Relaxed structures from a DFT study of these cases:
- HfI4 adsorbed on a full inhibitor layer of ethanol (bound by EtOH + OH* → C2H5O* + H2O; 5.9 per nm²) on amorphous HfO2 with 6.7 OH per nm²
- the reaction [C2H5O]* + HfI4 → I* + [C2H5O]HfI3 at a full inhibitor layer of ethanol (bound by EtOH + OH* → C2H5O* + H2O; 5.9 per nm²) on amorphous HfO2 with 6.7 OH per nm²
- the reaction O-H* + HfI4 → O-HfI3* + HI at a full inhibitor layer of ethanol (bound by EtOH + OH* → C2H5O* + H2O; 5.9 per nm²) on amorphous HfO2 with 6.7 OH per nm²
- HfI4 adsorbed on a full inhibitor layer of ethanol (bound by EtOH + OH* → C2H5O* + H2O; 5.9 per nm²), less one molecule per cell, on amorphous HfO2 with 6.7 OH per nm²
- the reaction [C2H5O]* + HfI4 → I* + [C2H5O]HfI3 at a full inhibitor layer of ethanol (bound by EtOH + OH* → C2H5O* + H2O; 5.9 per nm²), less one molecule per cell, on amorphous HfO2 with 6.7 OH per nm²
- the reaction O-H* + HfI4 → O-HfI3* + HI at a full inhibitor layer of ethanol (bound by EtOH + OH* → C2H5O* + H2O; 5.9 per nm²), less one molecule per cell, on amorphous HfO2 with 6.7 OH per nm²

They can include metastable forms and reference structures, such as a clean host or a free molecule. Learned potentials proposed many of the starting structures, and made any amorphous part.

A slab (C12H38Hf28O63), relaxed in r2SCAN+rVV10 with the first 49 atoms held:
141
Lattice="11.0452 0 0 -0.3012 10.8186 0 0 0 30" pbc="T T F"
H 3.936 6.808 6
O 4.147 7.473 6.655
H 0.503 1.544 7.021
H 2.618 3.776 7.005
O 1.034 0.885 7.479
O 1.971 3.436 7.627
H 6.892 8.544 7.691
O 1.544 9.102 7.87
O 9.528 8.735 8.066
Hf 3.057 7.979 8.209
H 4.377 10.627 8.22
O 2.018 6.307 8.3
O 4.565 9.685 8.312
O 6.901 8.257 8.61
Hf -0.088 9.996 8.559
O 10.165 4.413 8.75
Hf 2.333 1.742 8.914
O 4.261 1.958 8.916
Hf 1.026 4.792 8.981
H 6.879 6.044 8.958
O 9.872 0.572 9.287
O 6.962 5.309 9.578
O 7.571 2.533 9.751
Hf 8.725 8.243 9.782
O 1.72 0.124 9.932
Hf 5.617 9.168 10.042
O 1.548 3.061 10.13
Hf 8.717 4.309 10.109
O 3.958 7.954 10.117
Hf 5.618 2.347 10.356
O 9.403 6.454 10.389
O 10.53 9.066 10.431
O 5.564 0.263 10.567
Hf 8.797 1.012 10.78
O 7.66 9.826 10.836
O 0.983 5.385 10.872
O 5.046 4.194 10.951
O 6.887 7.56 10.973
O 9.74 2.813 11.216
Hf 6.206 5.764 11.69
O 1.466 8.172 11.661
Hf 0.733 10.249 11.7
Hf -0.152 6.857 11.828
Hf 0.517 3.438 11.92
O 7.726 4.499 11.956
O 4.279 2.079 12.061
O 6.846 1.814 12.203
Hf 3.387 7.977 12.179
O 5.192 9.052 12.168
O 9.97 0.18 12.261
O 4.174 6.121 12.348
O 1 1.492 12.356
Hf 5.155 0.296 12.633
O 10.28 5.04 12.587
O 2.787 10.191 12.551
Hf 4.039 3.961 12.818
O 9.406 8.107 12.805
Hf 7.378 8.681 12.752
O 2.071 4.001 13.152
O 6.754 6.881 13.466
O 6.71 10.46 13.476
Hf 7.474 3.15 13.588
O 5.8 4.311 13.621
O 0.447 9.913 13.733
O 0.397 6.872 13.902
Hf 10.784 1.071 13.994
O -0.06 3.16 14.207
O 3.018 8.115 14.242
O 8.857 1.748 14.287
O 4.472 0.042 14.539
Hf 10.241 5.152 14.567
Hf 10.155 8.61 14.747
O 8.293 4.708 14.836
Hf 2.247 10.088 14.763
O 3.861 2.793 14.886
O 7.912 8.748 14.876
O 6.531 1.879 15.012
H 5.694 5.002 14.961
Hf 7.887 0.152 15.134
O 1.542 1.234 15.099
Hf 1.872 3.346 15.119
O 3.225 5.212 15.13
Hf 1.933 6.791 15.342
Hf 7.475 6.658 15.392
O 9.605 10.524 15.388
O 9.509 6.841 15.606
O 0.761 5.042 15.798
O 5.809 5.451 15.87
O 0.999 8.624 15.86
Hf 4.846 1.442 15.952
O 6.499 0.026 16.714
O 3.077 10.792 16.704
Hf 4.181 4.863 16.967
H 7.827 3.11 17.093
H 5.99 9.981 17.088
O 2.492 3.515 17.187
O 2.914 6.605 17.211
O 7.123 7.362 17.226
O 5.147 2.928 17.433
H 8.451 8.932 17.465
H 2 1.054 17.795
H 2.966 8.567 17.77
C 2.574 0.126 17.873
H 7.305 4.57 17.935
H 1.55 10.123 17.909
H 0.74 2.834 18.03
C 7.454 3.494 18.045
H 0.96 4.584 18.068
C 7.9 8.179 18.057
C 1.479 3.63 18.198
H 9.559 6.82 18.214
C 2.895 7.589 18.247
C 6.166 2.802 18.44
H 0.757 7.643 18.437
H 6.355 1.734 18.598
O 4.847 5.385 18.712
H 7.239 8.745 18.734
H 8.213 3.325 18.815
H 3.781 7.447 18.866
C 8.892 7.374 18.878
C 3.444 0.141 19.115
H 4.12 1 19.104
C 1.632 7.488 19.07
H 3.747 10.053 19.181
H 5.77 3.218 19.371
H 1.554 6.508 19.546
H 8.37 6.66 19.517
H 9.497 8.03 19.51
C 2.063 3.52 19.587
H 5.76 7.01 19.555
H 2.566 2.565 19.734
H 2.788 4.316 19.759
C 5.53 5.961 19.783
H 6.498 5.454 19.904
H 1.627 8.251 19.853
H 2.83 0.21 20.017
H 1.268 3.613 20.331
H 3.779 6.366 20.991
C 4.743 5.859 21.077
H 4.556 4.814 21.333
H 5.301 6.318 21.896

A slab (C12H37Hf29I3O63), relaxed in r2SCAN+rVV10 with the first 49 atoms held:
144
Lattice="11.0452 0 0 -0.3012 10.8186 0 0 0 30" pbc="T T F"
H 3.936 6.808 6
O 4.147 7.473 6.655
H 0.503 1.544 7.021
H 2.618 3.776 7.005
O 1.034 0.885 7.479
O 1.971 3.436 7.627
H 6.892 8.544 7.691
O 1.544 9.102 7.87
O 9.528 8.735 8.066
Hf 3.057 7.979 8.209
H 4.377 10.627 8.22
O 2.018 6.307 8.3
O 4.565 9.685 8.312
O 6.901 8.257 8.61
Hf -0.088 9.996 8.559
O 10.165 4.413 8.75
Hf 2.333 1.742 8.914
O 4.261 1.958 8.916
Hf 1.026 4.792 8.981
H 6.879 6.044 8.958
O 9.872 0.572 9.287
O 6.962 5.309 9.578
O 7.571 2.533 9.751
Hf 8.725 8.243 9.782
O 1.72 0.124 9.932
Hf 5.617 9.168 10.042
O 1.548 3.061 10.13
Hf 8.717 4.309 10.109
O 3.958 7.954 10.117
Hf 5.618 2.347 10.356
O 9.403 6.454 10.389
O 10.53 9.066 10.431
O 5.564 0.263 10.567
Hf 8.797 1.012 10.78
O 7.66 9.826 10.836
O 0.983 5.385 10.872
O 5.046 4.194 10.951
O 6.887 7.56 10.973
O 9.74 2.813 11.216
Hf 6.206 5.764 11.69
O 1.466 8.172 11.661
Hf 0.733 10.249 11.7
Hf -0.152 6.857 11.828
Hf 0.517 3.438 11.92
O 7.726 4.499 11.956
O 4.279 2.079 12.061
O 6.846 1.814 12.203
Hf 3.387 7.977 12.179
O 5.192 9.052 12.168
O 9.972 0.19 12.257
O 1.009 1.498 12.353
O 4.183 6.123 12.353
Hf 5.187 0.285 12.643
O 10.267 5.045 12.568
O 2.796 10.185 12.559
Hf 4.013 3.964 12.788
O 9.399 8.117 12.802
Hf 7.368 8.702 12.772
O 2.043 4.061 13.137
O 6.743 6.89 13.459
Hf 7.443 3.141 13.6
O 5.774 4.267 13.64
O 6.695 10.444 13.566
O 0.457 9.918 13.72
O 0.391 6.877 13.891
Hf 10.782 1.078 13.986
O -0.088 3.169 14.183
O 3.009 8.113 14.244
O 8.832 1.742 14.332
O 4.484 0.05 14.543
Hf 10.214 5.161 14.543
O 3.786 2.82 14.717
Hf 10.161 8.603 14.737
Hf 2.254 10.078 14.744
O 8.258 4.721 14.799
O 7.928 8.734 14.916
H 5.558 5.134 14.978
O 1.54 1.264 15.086
Hf 1.817 3.39 15.099
O 6.506 1.752 15.194
O 3.179 5.225 15.159
Hf 7.963 0.139 15.264
Hf 7.472 6.65 15.386
Hf 1.9 6.808 15.357
O 9.661 10.52 15.355
O 9.509 6.826 15.575
O 0.714 5.056 15.792
O 0.988 8.64 15.85
Hf 4.663 1.574 15.867
O 5.704 5.587 15.862
H 7.554 3.46 16.648
O 3.399 0.026 16.661
Hf 4.108 4.956 17.025
O 2.47 3.523 17.147
O 2.818 6.653 17.246
O 7.771 0.044 17.344
O 5.04 3.024 17.334
O 7.28 7.165 17.305
H 8.973 8.319 17.561
H 2.024 1.139 17.736
C 7.349 3.703 17.687
C 2.566 0.193 17.813
H 7.126 4.766 17.762
H 1.513 10.222 17.794
H 0.636 2.897 17.884
H 2.34 8.493 17.988
H 0.999 4.608 18.107
H 9.633 5.994 18.068
C 8.283 7.663 18.117
H 6.452 1.818 18.212
C 6.19 2.884 18.19
C 1.433 3.606 18.153
H 8.246 3.506 18.269
C 2.802 7.575 18.349
H 3.839 7.787 18.619
O 4.745 5.382 18.789
C 9.082 6.572 18.814
H 7.808 8.285 18.924
C 3.412 0.128 19.06
H 4.108 0.972 19.11
H 3.697 10.03 19.067
Hf 7.991 10.642 19.147
H 5.891 3.166 19.201
H 0.988 6.853 19.248
H 8.418 5.899 19.355
C 1.954 3.304 19.537
C 2.031 7.023 19.521
H 9.791 6.999 19.522
H 2.222 2.258 19.655
I 10.534 9.841 19.68
H 2.834 3.91 19.756
H 6.459 5.74 19.817
H 2.466 6.085 19.864
H 2.799 0.15 19.964
C 5.377 5.848 19.95
H 5.181 6.919 20.068
H 1.18 3.541 20.272
H 2.052 7.736 20.349
I 8.663 2.123 20.593
I 6.091 9.612 20.804
H 5.124 4.032 21.109
C 4.939 5.104 21.197
H 3.878 5.256 21.404
H 5.503 5.474 22.056

A slab (C12H38Hf28O63), relaxed in r2SCAN+rVV10 with the first 49 atoms held:
141
Lattice="11.0452 0 0 -0.3012 10.8186 0 0 0 30" pbc="T T F"
H 3.936 6.808 6
O 4.147 7.473 6.655
H 0.503 1.544 7.021
H 2.618 3.776 7.005
O 1.034 0.885 7.479
O 1.971 3.436 7.627
H 6.892 8.544 7.691
O 1.544 9.102 7.87
O 9.528 8.735 8.066
Hf 3.057 7.979 8.209
H 4.377 10.627 8.22
O 2.018 6.307 8.3
O 4.565 9.685 8.312
O 6.901 8.257 8.61
Hf -0.088 9.996 8.559
O 10.165 4.413 8.75
Hf 2.333 1.742 8.914
O 4.261 1.958 8.916
Hf 1.026 4.792 8.981
H 6.879 6.044 8.958
O 9.872 0.572 9.287
O 6.962 5.309 9.578
O 7.571 2.533 9.751
Hf 8.725 8.243 9.782
O 1.72 0.124 9.932
Hf 5.617 9.168 10.042
O 1.548 3.061 10.13
Hf 8.717 4.309 10.109
O 3.958 7.954 10.117
Hf 5.618 2.347 10.356
O 9.403 6.454 10.389
O 10.53 9.066 10.431
O 5.564 0.263 10.567
Hf 8.797 1.012 10.78
O 7.66 9.826 10.836
O 0.983 5.385 10.872
O 5.046 4.194 10.951
O 6.887 7.56 10.973
O 9.74 2.813 11.216
Hf 6.206 5.764 11.69
O 1.466 8.172 11.661
Hf 0.733 10.249 11.7
Hf -0.152 6.857 11.828
Hf 0.517 3.438 11.92
O 7.726 4.499 11.956
O 4.279 2.079 12.061
O 6.846 1.814 12.203
Hf 3.387 7.977 12.179
O 5.192 9.052 12.168
O 9.971 0.177 12.261
O 4.174 6.121 12.349
O 0.999 1.493 12.353
Hf 5.149 0.294 12.634
O 10.28 5.038 12.587
O 2.786 10.191 12.552
Hf 4.04 3.96 12.82
O 9.406 8.108 12.802
Hf 7.377 8.683 12.751
O 2.071 4.003 13.154
O 6.755 6.883 13.466
O 6.705 10.46 13.478
Hf 7.475 3.151 13.586
O 5.801 4.313 13.621
O 0.452 9.915 13.735
O 0.397 6.87 13.898
Hf 10.786 1.072 13.991
O -0.057 3.16 14.212
O 3.017 8.119 14.243
O 8.859 1.749 14.283
O 4.462 0.045 14.54
Hf 10.242 5.15 14.568
Hf 10.153 8.609 14.742
O 8.294 4.708 14.837
Hf 2.242 10.089 14.777
O 3.861 2.794 14.88
O 7.915 8.75 14.873
O 6.534 1.878 15.007
H 5.697 5.001 14.964
Hf 7.889 0.154 15.132
O 1.548 1.235 15.091
Hf 1.876 3.351 15.124
O 3.227 5.212 15.135
Hf 1.933 6.792 15.339
Hf 7.476 6.658 15.391
O 9.61 10.526 15.387
O 9.509 6.841 15.603
O 0.761 5.045 15.802
Hf 4.849 1.446 15.948
O 5.812 5.453 15.873
O 0.992 8.614 15.854
O 6.505 0.03 16.713
O 3.109 10.81 16.729
Hf 4.182 4.875 16.972
H 5.996 9.981 17.08
H 7.826 3.013 17.154
O 2.496 3.523 17.195
O 2.922 6.628 17.205
O 7.13 7.37 17.223
H 0.842 0.629 17.421
O 5.137 2.939 17.431
H 8.458 8.944 17.444
H 2.815 8.583 17.784
H 7.325 4.506 17.947
H 0.826 9.799 17.949
C 2.876 0.251 18.03
C 7.911 8.194 18.044
C 1.382 0.021 18.146
H 0.758 2.83 18.055
C 7.442 3.43 18.088
H 0.97 4.582 18.096
C 1.493 3.628 18.217
H 9.567 6.833 18.196
H 3.106 1.291 18.29
C 2.878 7.6 18.252
C 6.123 2.787 18.465
H 6.268 1.716 18.643
H 0.765 7.412 18.576
O 4.848 5.406 18.714
H 7.254 8.763 18.721
H 3.815 7.546 18.809
H 3.107 10.436 18.754
H 8.178 3.259 18.879
C 8.911 7.396 18.863
H 1.051 0.286 19.154
C 1.689 7.369 19.155
H 5.722 3.232 19.38
H 8.396 6.691 19.517
H 5.783 7.028 19.538
H 9.525 8.059 19.478
C 2.081 3.521 19.608
H 1.751 6.395 19.644
H 2.537 2.547 19.787
H 2.844 4.285 19.762
C 5.549 5.983 19.774
H 6.514 5.469 19.884
H 1.641 8.141 19.927
H 1.292 3.67 20.349
H 3.821 6.412 21.005
C 4.778 5.892 21.079
H 4.581 4.85 21.339
H 5.354 6.345 21.889

A slab (C12H38Hf29I4O63), relaxed in r2SCAN+rVV10 with the first 49 atoms held:
146
Lattice="11.0452 0 0 -0.3012 10.8186 0 0 0 30" pbc="T T F"
H 3.936 6.808 6
O 4.147 7.473 6.655
H 0.503 1.544 7.021
H 2.618 3.776 7.005
O 1.034 0.885 7.479
O 1.971 3.436 7.627
H 6.892 8.544 7.691
O 1.544 9.102 7.87
O 9.528 8.735 8.066
Hf 3.057 7.979 8.209
H 4.377 10.627 8.22
O 2.018 6.307 8.3
O 4.565 9.685 8.312
O 6.901 8.257 8.61
Hf -0.088 9.996 8.559
O 10.165 4.413 8.75
Hf 2.333 1.742 8.914
O 4.261 1.958 8.916
Hf 1.026 4.792 8.981
H 6.879 6.044 8.958
O 9.872 0.572 9.287
O 6.962 5.309 9.578
O 7.571 2.533 9.751
Hf 8.725 8.243 9.782
O 1.72 0.124 9.932
Hf 5.617 9.168 10.042
O 1.548 3.061 10.13
Hf 8.717 4.309 10.109
O 3.958 7.954 10.117
Hf 5.618 2.347 10.356
O 9.403 6.454 10.389
O 10.53 9.066 10.431
O 5.564 0.263 10.567
Hf 8.797 1.012 10.78
O 7.66 9.826 10.836
O 0.983 5.385 10.872
O 5.046 4.194 10.951
O 6.887 7.56 10.973
O 9.74 2.813 11.216
Hf 6.206 5.764 11.69
O 1.466 8.172 11.661
Hf 0.733 10.249 11.7
Hf -0.152 6.857 11.828
Hf 0.517 3.438 11.92
O 7.726 4.499 11.956
O 4.279 2.079 12.061
O 6.846 1.814 12.203
Hf 3.387 7.977 12.179
O 5.192 9.052 12.168
O 9.965 0.183 12.255
O 0.999 1.494 12.358
O 4.193 6.129 12.366
O 2.782 10.179 12.532
Hf 5.153 0.3 12.634
O 10.275 5.042 12.582
Hf 7.385 8.708 12.749
Hf 4.044 3.952 12.841
O 9.398 8.113 12.811
O 2.068 4.035 13.153
O 6.796 6.86 13.458
O 6.714 10.467 13.504
Hf 7.454 3.146 13.59
O 5.799 4.334 13.657
O 0.452 9.905 13.729
O 0.385 6.868 13.904
Hf 10.77 1.07 13.988
O -0.066 3.163 14.194
O 3.011 8.119 14.245
O 8.849 1.764 14.321
O 4.423 0.08 14.502
Hf 10.245 5.152 14.562
O 3.83 2.782 14.814
O 8.268 4.748 14.814
Hf 10.163 8.6 14.757
Hf 2.236 10.09 14.776
O 7.867 8.709 14.895
O 6.515 1.889 14.995
O 1.521 1.226 15.104
Hf 1.87 3.334 15.113
H 5.657 5.075 15.092
Hf 7.871 0.17 15.183
O 3.24 5.213 15.185
Hf 7.476 6.643 15.314
Hf 1.935 6.786 15.348
O 9.586 10.494 15.314
O 9.484 6.83 15.618
O 0.761 5.045 15.782
Hf 4.824 1.455 15.94
O 0.977 8.608 15.857
O 5.798 5.558 15.974
O 6.375 0.049 16.645
O 3.155 10.788 16.697
Hf 4.104 4.882 17.065
H 5.926 10.047 17.138
H 7.771 3.387 17.216
O 2.456 3.501 17.186
O 2.854 6.627 17.24
O 5.116 2.992 17.377
H 1.133 0.752 17.802
H 0.596 2.824 17.777
H 2.648 8.548 17.866
H 0.998 9.841 18.014
C 3.152 0.119 18.085
C 1.351 3.549 18.114
H 0.893 4.539 18.056
I 6.888 7.823 18.058
C 7.333 3.626 18.189
H 7.11 4.694 18.214
C 2.756 7.565 18.317
H 3.503 1.11 18.414
C 6.088 2.805 18.43
C 1.375 10.806 18.354
I 9.252 0.48 18.489
H 6.343 1.742 18.475
H 0.641 7.318 18.644
H 3.434 10.205 18.654
O 4.558 5.261 18.91
H 3.693 7.544 18.876
H 8.071 3.406 18.963
C 1.577 7.267 19.21
H 1.456 0.097 19.418
H 5.612 3.076 19.375
H 9.76 5.843 19.42
C 1.78 3.242 19.526
H 2.231 2.255 19.613
H 1.666 6.275 19.659
H 2.503 3.981 19.866
H 1.531 8.008 20.012
H 0.91 3.273 20.185
H 6.13 5.349 20.202
C 5.073 5.644 20.158
H 5.053 6.736 20.247
Hf 8.012 9.549 20.405
H 8.419 5.373 20.472
C 9.469 5.665 20.457
O 8.933 7.985 20.802
H 10.061 4.837 20.852
I 5.389 9.709 21.194
H 4.339 3.944 21.291
C 4.329 5.035 21.33
C 9.687 6.899 21.302
H 10.739 7.197 21.305
H 3.292 5.374 21.363
H 4.811 5.347 22.259
H 9.38 6.727 22.338
I 9.373 0.174 22.47

A slab (C10H33Hf28IO62), relaxed in r2SCAN+rVV10 with the first 49 atoms held:
134
Lattice="11.0452 0 0 -0.3012 10.8186 0 0 0 30" pbc="T T F"
H 3.936 6.808 6
O 4.147 7.473 6.655
H 0.503 1.544 7.021
H 2.618 3.776 7.005
O 1.034 0.885 7.479
O 1.971 3.436 7.627
H 6.892 8.544 7.691
O 1.544 9.102 7.87
O 9.528 8.735 8.066
Hf 3.057 7.979 8.209
H 4.377 10.627 8.22
O 2.018 6.307 8.3
O 4.565 9.685 8.312
O 6.901 8.257 8.61
Hf -0.088 9.996 8.559
O 10.165 4.413 8.75
Hf 2.333 1.742 8.914
O 4.261 1.958 8.916
Hf 1.026 4.792 8.981
H 6.879 6.044 8.958
O 9.872 0.572 9.287
O 6.962 5.309 9.578
O 7.571 2.533 9.751
Hf 8.725 8.243 9.782
O 1.72 0.124 9.932
Hf 5.617 9.168 10.042
O 1.548 3.061 10.13
Hf 8.717 4.309 10.109
O 3.958 7.954 10.117
Hf 5.618 2.347 10.356
O 9.403 6.454 10.389
O 10.53 9.066 10.431
O 5.564 0.263 10.567
Hf 8.797 1.012 10.78
O 7.66 9.826 10.836
O 0.983 5.385 10.872
O 5.046 4.194 10.951
O 6.887 7.56 10.973
O 9.74 2.813 11.216
Hf 6.206 5.764 11.69
O 1.466 8.172 11.661
Hf 0.733 10.249 11.7
Hf -0.152 6.857 11.828
Hf 0.517 3.438 11.92
O 7.726 4.499 11.956
O 4.279 2.079 12.061
O 6.846 1.814 12.203
Hf 3.387 7.977 12.179
O 5.192 9.052 12.168
O 9.957 0.182 12.268
O 0.993 1.491 12.354
O 4.187 6.126 12.358
O 2.782 10.189 12.549
Hf 5.15 0.298 12.64
O 10.274 5.039 12.581
Hf 7.387 8.7 12.743
Hf 4.046 3.955 12.834
O 9.408 8.113 12.799
O 2.072 4.022 13.153
O 6.785 6.868 13.469
O 6.711 10.465 13.477
Hf 7.458 3.148 13.586
O 5.8 4.33 13.647
O 0.444 9.914 13.734
O 0.393 6.865 13.898
Hf 10.775 1.073 13.995
O -0.061 3.162 14.197
O 3.014 8.113 14.24
O 8.851 1.764 14.317
O 4.459 0.027 14.538
Hf 10.243 5.152 14.559
O 3.844 2.772 14.842
O 8.271 4.739 14.825
Hf 10.155 8.611 14.751
Hf 2.238 10.082 14.779
O 7.899 8.735 14.857
O 6.499 1.874 14.96
Hf 7.879 0.16 15.145
O 1.531 1.233 15.093
Hf 1.877 3.341 15.116
H 5.68 5.037 15.063
O 3.242 5.207 15.174
Hf 7.48 6.65 15.338
Hf 1.936 6.784 15.343
O 9.594 10.518 15.381
O 9.493 6.835 15.588
O 0.762 5.044 15.782
O 0.986 8.608 15.847
Hf 4.837 1.44 15.944
O 5.814 5.51 15.954
O 6.509 0.122 16.723
O 3.097 10.804 16.713
Hf 4.135 4.884 17.047
H 7.797 3.071 17.235
O 2.468 3.515 17.194
O 2.875 6.627 17.232
H 6.13 10.113 17.228
H 0.843 0.604 17.436
O 5.117 2.954 17.407
H 0.663 2.779 17.863
H 2.682 8.548 17.887
C 2.883 0.23 18.026
H 0.871 4.523 18.028
I 7.133 7.843 17.992
H 0.833 9.776 17.965
C 1.381 3.563 18.137
H 7.271 4.513 18.115
C 7.386 3.429 18.183
C 1.091 10.817 18.156
H 3.118 1.269 18.291
C 2.738 7.55 18.319
C 6.062 2.759 18.477
H 0.605 7.296 18.509
H 6.21 1.682 18.61
H 3.129 10.41 18.732
O 4.642 5.296 18.871
H 3.642 7.491 18.927
H 8.099 3.208 18.981
C 1.501 7.252 19.134
H 1.066 0.262 19.166
H 5.617 3.155 19.392
C 1.845 3.375 19.561
H 1.563 6.262 19.589
H 2.283 2.392 19.732
H 2.59 4.128 19.812
H 1.391 7.989 19.934
H 6.234 5.354 20.144
C 5.197 5.711 20.09
H 5.253 6.804 20.115
H 0.995 3.493 20.238
H 4.361 4.122 21.308
C 4.418 5.212 21.292
H 3.401 5.61 21.297
H 4.913 5.542 22.208

A molecule (C2H5HfI3O), relaxed in r2SCAN+rVV10:
12
C2H5HfI3O
C 0.235 -1.85 -0.026
C 1.07 -0.624 -0.314
O 0.312 0.552 -0.097
H -0.106 -1.846 1.01
H 0.829 -2.751 -0.191
H -0.635 -1.885 -0.682
H 1.948 -0.577 0.335
H 1.412 -0.61 -1.353
Hf -0.868 1.943 0.222
I 0.495 4.259 0.072
I -2.79 1.809 -1.656
I -1.902 1.58 2.679

A slab (C12H38Hf29I4O63), relaxed in r2SCAN+rVV10 with the first 49 atoms held:
146
Lattice="11.0452 0 0 -0.3012 10.8186 0 0 0 30" pbc="T T F"
H 3.936 6.808 6
O 4.147 7.473 6.655
H 0.503 1.544 7.021
H 2.618 3.776 7.005
O 1.034 0.885 7.479
O 1.971 3.436 7.627
H 6.892 8.544 7.691
O 1.544 9.102 7.87
O 9.528 8.735 8.066
Hf 3.057 7.979 8.209
H 4.377 10.627 8.22
O 2.018 6.307 8.3
O 4.565 9.685 8.312
O 6.901 8.257 8.61
Hf -0.088 9.996 8.559
O 10.165 4.413 8.75
Hf 2.333 1.742 8.914
O 4.261 1.958 8.916
Hf 1.026 4.792 8.981
H 6.879 6.044 8.958
O 9.872 0.572 9.287
O 6.962 5.309 9.578
O 7.571 2.533 9.751
Hf 8.725 8.243 9.782
O 1.72 0.124 9.932
Hf 5.617 9.168 10.042
O 1.548 3.061 10.13
Hf 8.717 4.309 10.109
O 3.958 7.954 10.117
Hf 5.618 2.347 10.356
O 9.403 6.454 10.389
O 10.53 9.066 10.431
O 5.564 0.263 10.567
Hf 8.797 1.012 10.78
O 7.66 9.826 10.836
O 0.983 5.385 10.872
O 5.046 4.194 10.951
O 6.887 7.56 10.973
O 9.74 2.813 11.216
Hf 6.206 5.764 11.69
O 1.466 8.172 11.661
Hf 0.733 10.249 11.7
Hf -0.152 6.857 11.828
Hf 0.517 3.438 11.92
O 7.726 4.499 11.956
O 4.279 2.079 12.061
O 6.846 1.814 12.203
Hf 3.387 7.977 12.179
O 5.192 9.052 12.168
O 9.965 0.19 12.255
O 1.004 1.499 12.348
O 4.177 6.128 12.355
O 10.264 5.041 12.552
O 2.791 10.201 12.568
Hf 5.174 0.305 12.659
Hf 4.029 3.948 12.802
O 9.397 8.123 12.792
Hf 7.378 8.682 12.774
O 2.062 4.053 13.189
O 6.792 6.842 13.489
O 6.706 10.453 13.521
Hf 7.447 3.143 13.579
O 5.78 4.318 13.598
O 0.435 9.922 13.73
O 0.386 6.872 13.891
Hf 10.756 1.077 13.979
O -0.088 3.162 14.172
O 2.971 8.116 14.237
O 8.822 1.754 14.328
Hf 10.224 5.152 14.516
O 4.467 0.058 14.574
O 3.821 2.821 14.847
O 8.262 4.727 14.775
Hf 10.119 8.626 14.752
Hf 2.245 10.094 14.752
O 6.431 1.899 14.913
O 7.919 8.732 14.894
H 5.694 4.815 15.036
O 1.507 1.259 15.077
Hf 1.854 3.323 15.126
Hf 7.879 0.171 15.195
O 3.278 5.302 15.26
Hf 7.443 6.577 15.392
Hf 1.871 6.816 15.372
O 9.592 10.546 15.357
O 9.464 6.83 15.521
O 0.757 5.044 15.726
O 0.958 8.617 15.852
Hf 4.817 1.493 15.971
O 5.846 5.223 15.952
O 3.278 0.042 16.698
O 6.601 0.422 16.842
H 9.266 3.194 16.768
I 5.308 8.188 16.764
Hf 4.098 4.976 17.026
O 2.435 3.541 17.241
H 7.601 3.531 17.213
H 9.769 5.465 17.163
O 2.574 6.473 17.397
H 1.118 10.329 17.406
H 0.46 2.987 17.481
O 5.007 3.055 17.457
C 8.635 3.628 17.548
O 7.833 5.974 17.624
H 6.319 10.597 17.565
C 2.247 0.162 17.701
H 1.862 1.181 17.677
C 8.977 5.092 17.808
H 1.895 8.336 17.9
C 1.208 3.608 18.002
H 0.837 4.631 17.977
H 4.653 1.267 18.45
C 2.22 7.432 18.413
H 8.757 3.038 18.456
I 8.741 9.127 18.554
C 4.931 2.31 18.683
H 0.191 6.782 18.72
H 9.327 5.221 18.83
H 6.989 1.732 18.897
O 5.164 5.704 18.888
Hf 6.817 7.009 19.042
H 3.116 7.687 18.98
H 3.149 9.804 19.057
C 2.407 10.597 19.098
H 4.102 2.689 19.289
C 1.1 6.946 19.302
C 6.232 2.283 19.45
C 1.299 3.115 19.431
H 3.404 4.767 19.397
H 1.652 2.09 19.505
H 6.603 3.291 19.633
H 3.152 0.603 19.655
H 1.556 10.235 19.681
H 1.353 6.023 19.828
H 0.295 3.157 19.863
C 4.147 5.426 19.881
H 1.935 3.745 20.053
H 3.637 6.357 20.119
H 0.87 7.707 20.05
H 6.078 1.78 20.408
I 5.386 8.736 20.781
H 5.178 3.884 21.034
C 4.602 4.793 21.172
I 8.163 5.843 21.162
H 3.707 4.552 21.752
H 5.193 5.498 21.754
